Relaxed surfaces of Zr2Pd3Ni3 (P3m1)

Miller indices refer to the conventional cell with roughly a = 5.5 Å, c = 8.8 Å. A slab's termination, or an adsorbate's site, needn't be the most stable one. Unless it was free, the lattice is the bulk crystal's, which may come from another functional.

A (0001) slab (6 Ni, 6 Pd and 4 Zr atoms), relaxed in RPBE with the first 8 atoms held:
16
Lattice="5.5879 0 0 -2.794 4.8393 0 0 0 21.6188" pbc="T T F"
Ni -1.358 2.442 9.739
Ni 1.358 2.442 9.739
Ni 0 4.795 9.739
Zr 0 0 9.818
Zr 2.794 1.613 11.812
Ni 0 1.734 11.866
Ni -1.292 3.972 11.866
Ni 1.292 3.972 11.866
Pd 1.397 0.806 7.547
Pd 4.191 0.806 7.547
Pd 2.794 3.227 7.547
Zr 0 3.226 7.609
Zr 0 0 13.84
Pd 2.794 0.009 14.1
Pd 1.405 2.415 14.1
Pd 4.183 2.415 14.1

A (0001) slab (6 Ni, 6 Pd and 4 Zr atoms), relaxed in RPBE with the first 8 atoms held:
16
Lattice="5.5879 0 0 -2.794 4.8393 0 0 0 21.6188" pbc="T T F"
Pd 1.397 0.806 6.297
Pd 4.191 0.806 6.297
Pd 2.794 3.227 6.297
Zr 0 3.226 6.359
Ni -1.358 2.442 8.489
Ni 1.358 2.442 8.489
Ni 0 4.795 8.489
Zr 0 0 8.568
Ni 0 1.74 10.596
Ni -1.287 3.969 10.596
Ni 1.287 3.969 10.596
Zr 2.794 1.613 10.671
Zr 0 0 12.564
Pd 2.794 0.001 12.892
Pd 1.398 2.419 12.892
Pd 4.19 2.419 12.892

A (0001) slab (6 Ni, 6 Pd and 4 Zr atoms), relaxed in RPBE with the first 8 atoms held:
16
Lattice="5.5879 0 0 -2.794 4.8393 0 0 0 21.6188" pbc="T T F"
Pd 2.794 0.009 6.269
Pd 1.405 2.415 6.269
Pd 4.183 2.415 6.269
Zr 0 0 6.529
Ni 0 1.734 8.503
Ni -1.292 3.972 8.503
Ni 1.292 3.972 8.503
Zr 2.794 1.613 8.556
Zr 0 0 10.568
Ni -1.341 2.452 10.647
Ni 1.341 2.452 10.647
Ni 0 4.775 10.647
Pd 1.397 0.807 12.835
Pd 4.191 0.807 12.835
Zr 0 3.226 12.781
Pd 2.794 3.226 12.835

A (0001) slab with H added as an adsorbate (1 H, 18 Ni, 18 Pd and 12 Zr atoms), relaxed in RPBE with the first 24 atoms held:
49
Lattice="0 9.6785 0 -8.3819 4.8393 0 0 0 21.6188" pbc="T T F"
Pd -1.397 0.806 6.297
Pd -2.794 3.227 6.297
Pd -6.985 5.646 6.297
Pd -4.191 5.646 6.297
Pd -1.397 5.646 6.297
Pd -5.588 8.066 6.297
Pd 0 8.066 6.297
Pd -6.985 10.485 6.297
Pd -4.191 10.485 6.297
Zr -5.588 3.226 6.359
Zr 0 3.226 6.359
Zr -2.794 8.065 6.359
Ni -4.23 2.442 8.489
Ni -1.358 2.442 8.489
Ni -5.588 4.795 8.489
Ni 0 4.795 8.489
Ni -7.024 7.281 8.489
Ni -4.152 7.281 8.489
Ni -1.436 7.281 8.489
Ni -2.794 9.634 8.489
Ni -6.946 12.121 8.489
Zr 0 0 8.568
Zr -2.794 4.839 8.568
Zr -5.588 9.679 8.568
Ni -0.006 1.74 10.603
Ni -6.866 3.964 10.597
Ni -4.298 3.964 10.603
Ni -1.29 3.964 10.603
Ni -2.794 6.59 10.597
Ni -7.104 8.803 10.597
Ni -4.078 8.814 10.603
Ni -1.51 8.814 10.603
Ni -5.582 11.419 10.603
Zr -2.794 1.613 10.657
Zr -5.588 6.452 10.67
Zr 0 6.452 10.67
Zr -8.355 4.824 12.55
Zr -2.794 4.87 12.55
Zr -5.614 9.663 12.55
Pd -4.193 2.421 12.918
Pd -1.394 2.421 12.918
Pd -5.579 4.841 12.891
Pd -0.009 4.841 12.891
Pd -6.987 7.25 12.891
Pd -4.197 7.265 12.891
Pd -1.391 7.265 12.891
Pd -2.794 9.676 12.918
Pd -6.982 12.09 12.891
H -2.794 1.613 13.848

A (0001) slab with H added as an adsorbate (1 H, 18 Ni, 18 Pd and 12 Zr atoms), relaxed in RPBE with the first 24 atoms held:
49
Lattice="0 9.6785 0 -8.3819 4.8393 0 0 0 21.6188" pbc="T T F"
Pd -4.183 2.415 6.269
Pd -1.405 2.415 6.269
Pd -5.588 4.848 6.269
Pd 0 4.848 6.269
Pd -6.977 7.254 6.269
Pd -4.199 7.254 6.269
Pd -1.389 7.254 6.269
Pd -2.794 9.687 6.269
Pd -6.993 12.094 6.269
Zr 0 0 6.529
Zr -2.794 4.839 6.529
Zr -5.588 9.679 6.529
Ni 0 1.734 8.503
Ni -6.88 3.972 8.503
Ni -4.296 3.972 8.503
Ni -1.292 3.972 8.503
Ni -2.794 6.574 8.503
Ni -7.09 8.811 8.503
Ni -4.086 8.811 8.503
Ni -1.502 8.811 8.503
Ni -5.588 11.413 8.503
Zr -2.794 1.613 8.556
Zr -5.588 6.452 8.556
Zr 0 6.452 8.556
Zr 0 0 10.571
Ni -4.253 2.455 10.64
Zr -2.794 4.839 10.568
Ni 0 4.768 10.64
Ni -4.129 7.295 10.64
Zr -5.588 9.679 10.568
Ni -1.343 2.441 10.651
Ni -5.596 4.782 10.651
Ni -7.038 7.28 10.651
Ni -1.442 7.295 10.651
Ni -2.785 9.622 10.651
Ni -6.94 12.134 10.651
Zr -5.563 3.212 12.764
Pd -2.789 3.227 12.833
Zr 0 3.255 12.764
Pd -4.193 5.641 12.833
Pd -1.4 5.65 12.833
Pd -5.593 8.066 12.833
Zr -2.819 8.051 12.764
Pd -6.982 10.489 12.833
Pd -4.189 10.48 12.833
Pd -1.398 0.807 12.875
Pd -6.984 5.646 12.875
Pd 0 8.064 12.875
H 0 0 13.817

A (0001) slab with H added as an adsorbate (1 H, 18 Ni, 18 Pd and 12 Zr atoms), relaxed in RPBE with the first 24 atoms held:
49
Lattice="0 9.6785 0 -8.3819 4.8393 0 0 0 21.6188" pbc="T T F"
Pd -1.397 0.806 6.297
Pd -2.794 3.227 6.297
Pd -6.985 5.646 6.297
Pd -4.191 5.646 6.297
Pd -1.397 5.646 6.297
Pd -5.588 8.066 6.297
Pd 0 8.066 6.297
Pd -6.985 10.485 6.297
Pd -4.191 10.485 6.297
Zr -5.588 3.226 6.359
Zr 0 3.226 6.359
Zr -2.794 8.065 6.359
Ni -4.23 2.442 8.489
Ni -1.358 2.442 8.489
Ni -5.588 4.795 8.489
Ni 0 4.795 8.489
Ni -7.024 7.281 8.489
Ni -4.152 7.281 8.489
Ni -1.436 7.281 8.489
Ni -2.794 9.634 8.489
Ni -6.946 12.121 8.489
Zr 0 0 8.568
Zr -2.794 4.839 8.568
Zr -5.588 9.679 8.568
Ni -1.278 3.946 10.611
Ni -6.881 3.973 10.6
Ni -4.311 3.97 10.599
Ni -8.38 6.558 10.605
Ni -2.792 6.591 10.596
Ni -7.104 8.801 10.596
Ni -4.056 8.812 10.611
Ni -1.488 8.818 10.605
Ni -5.594 11.427 10.599
Zr -2.79 1.611 10.654
Zr -0.003 6.45 10.671
Zr -5.587 6.457 10.671
Zr -8.366 4.83 12.586
Zr -2.803 4.87 12.551
Zr -5.619 9.671 12.551
Pd -4.211 2.431 12.861
Pd -1.403 2.44 12.902
Pd -5.591 4.85 12.897
Pd -0.014 4.843 12.89
Pd -6.985 7.261 12.893
Pd -4.201 7.269 12.89
Pd -1.399 7.258 12.893
Pd -2.815 9.674 12.902
Pd -6.996 12.096 12.897
H -1.834 1.059 13.951

A (0001) slab with CO added as an adsorbate (1 C, 18 Ni, 1 O, 18 Pd and 12 Zr atoms), relaxed in RPBE with the first 24 atoms held:
50
Lattice="0 9.6785 0 -8.3819 4.8393 0 0 0 21.6188" pbc="T T F"
Pd -4.183 2.415 6.269
Pd -1.405 2.415 6.269
Pd -5.588 4.848 6.269
Pd 0 4.848 6.269
Pd -6.977 7.254 6.269
Pd -4.199 7.254 6.269
Pd -1.389 7.254 6.269
Pd -2.794 9.687 6.269
Pd -6.993 12.094 6.269
Zr 0 0 6.529
Zr -2.794 4.839 6.529
Zr -5.588 9.679 6.529
Ni 0 1.734 8.503
Ni -6.88 3.972 8.503
Ni -4.296 3.972 8.503
Ni -1.292 3.972 8.503
Ni -2.794 6.574 8.503
Ni -7.09 8.811 8.503
Ni -4.086 8.811 8.503
Ni -1.502 8.811 8.503
Ni -5.588 11.413 8.503
Zr -2.794 1.613 8.556
Zr -5.588 6.452 8.556
Zr 0 6.452 8.556
Zr 0.001 0 10.554
Ni -4.251 2.455 10.642
Zr -2.793 4.84 10.568
Ni 0.001 4.769 10.642
Ni -4.13 7.294 10.641
Zr -5.588 9.679 10.568
Ni -1.335 2.432 10.658
Ni -5.608 4.781 10.658
Ni -7.045 7.27 10.658
Ni -1.437 7.306 10.658
Ni -2.773 9.62 10.658
Ni -6.944 12.146 10.658
Zr -5.525 3.191 12.759
Pd -2.773 3.225 12.843
Pd -4.201 5.63 12.843
Pd -1.404 5.664 12.843
Zr -2.855 8.03 12.759
Zr -8.381 8.138 12.759
Pd -5.606 8.064 12.843
Pd -6.976 10.504 12.843
Pd -4.179 10.469 12.843
Pd -1.393 0.806 12.91
Pd -6.986 5.645 12.913
Pd -8.381 12.909 12.911
C -8.379 4.839 14.308
O -8.381 4.839 15.497

A (0001) slab with CO added as an adsorbate (1 C, 18 Ni, 1 O, 18 Pd and 12 Zr atoms), relaxed in RPBE with the first 24 atoms held:
50
Lattice="0 9.6785 0 -8.3819 4.8393 0 0 0 21.6188" pbc="T T F"
Pd -1.397 0.806 6.297
Pd -2.794 3.227 6.297
Pd -6.985 5.646 6.297
Pd -4.191 5.646 6.297
Pd -1.397 5.646 6.297
Pd -5.588 8.066 6.297
Pd 0 8.066 6.297
Pd -6.985 10.485 6.297
Pd -4.191 10.485 6.297
Zr -5.588 3.226 6.359
Zr 0 3.226 6.359
Zr -2.794 8.065 6.359
Ni -4.23 2.442 8.489
Ni -1.358 2.442 8.489
Ni -5.588 4.795 8.489
Ni 0 4.795 8.489
Ni -7.024 7.281 8.489
Ni -4.152 7.281 8.489
Ni -1.436 7.281 8.489
Ni -2.794 9.634 8.489
Ni -6.946 12.121 8.489
Zr 0 0 8.568
Zr -2.794 4.839 8.568
Zr -5.588 9.679 8.568
Zr -2.795 1.614 10.634
Ni -0.02 1.739 10.611
Ni -6.847 3.953 10.596
Ni -4.29 3.955 10.61
Ni -1.3 3.956 10.61
Ni -2.796 6.613 10.596
Ni -7.125 8.793 10.596
Ni -4.076 8.826 10.61
Ni -1.516 8.826 10.611
Ni -5.57 11.416 10.61
Zr -5.589 6.453 10.663
Zr -0.001 6.453 10.663
Zr -8.321 4.804 12.534
Zr -2.796 4.914 12.535
Zr -5.653 9.643 12.535
Pd -5.565 4.841 12.897
Pd -0.027 4.841 12.897
Pd -6.999 7.237 12.898
Pd -4.206 7.281 12.897
Pd -1.385 7.282 12.898
Pd -6.975 12.077 12.897
Pd -4.192 2.42 12.956
Pd -1.4 2.42 12.957
Pd -2.796 9.681 12.957
C -2.799 1.616 14.334
O -2.793 1.613 15.52

A (0001) slab with CO added as an adsorbate (1 C, 18 Ni, 1 O, 18 Pd and 12 Zr atoms), relaxed in RPBE with the first 24 atoms held:
50
Lattice="0 9.6785 0 -8.3819 4.8393 0 0 0 21.6188" pbc="T T F"
Pd -1.397 0.806 6.297
Pd -2.794 3.227 6.297
Pd -6.985 5.646 6.297
Pd -4.191 5.646 6.297
Pd -1.397 5.646 6.297
Pd -5.588 8.066 6.297
Pd 0 8.066 6.297
Pd -6.985 10.485 6.297
Pd -4.191 10.485 6.297
Zr -5.588 3.226 6.359
Zr 0 3.226 6.359
Zr -2.794 8.065 6.359
Ni -4.23 2.442 8.489
Ni -1.358 2.442 8.489
Ni -5.588 4.795 8.489
Ni 0 4.795 8.489
Ni -7.024 7.281 8.489
Ni -4.152 7.281 8.489
Ni -1.436 7.281 8.489
Ni -2.794 9.634 8.489
Ni -6.946 12.121 8.489
Zr 0 0 8.568
Zr -2.794 4.839 8.568
Zr -5.588 9.679 8.568
Ni -4.328 3.953 10.597
Ni -1.261 3.963 10.591
Zr -0.001 6.451 10.648
Ni -8.372 6.575 10.596
Ni -2.786 6.604 10.591
Ni -7.079 8.806 10.598
Ni -4.08 8.819 10.595
Ni -1.5 8.823 10.598
Ni -5.621 11.426 10.636
Ni -6.884 13.614 10.636
Zr -2.796 1.623 10.668
Zr -5.58 6.445 10.668
Zr -2.803 4.833 12.53
Zr -8.371 4.866 12.567
Zr -5.558 9.673 12.567
Pd -4.157 2.428 12.895
Pd -1.38 2.427 12.883
Pd -5.562 4.863 12.895
Pd -6.966 7.271 12.888
Pd -4.175 7.268 12.883
Pd -1.395 7.266 12.859
Pd -8.374 9.675 12.86
Pd -2.773 9.688 12.888
Pd -6.93 12.129 13.083
C -6.887 12.139 15.019
O -6.95 12.095 16.172
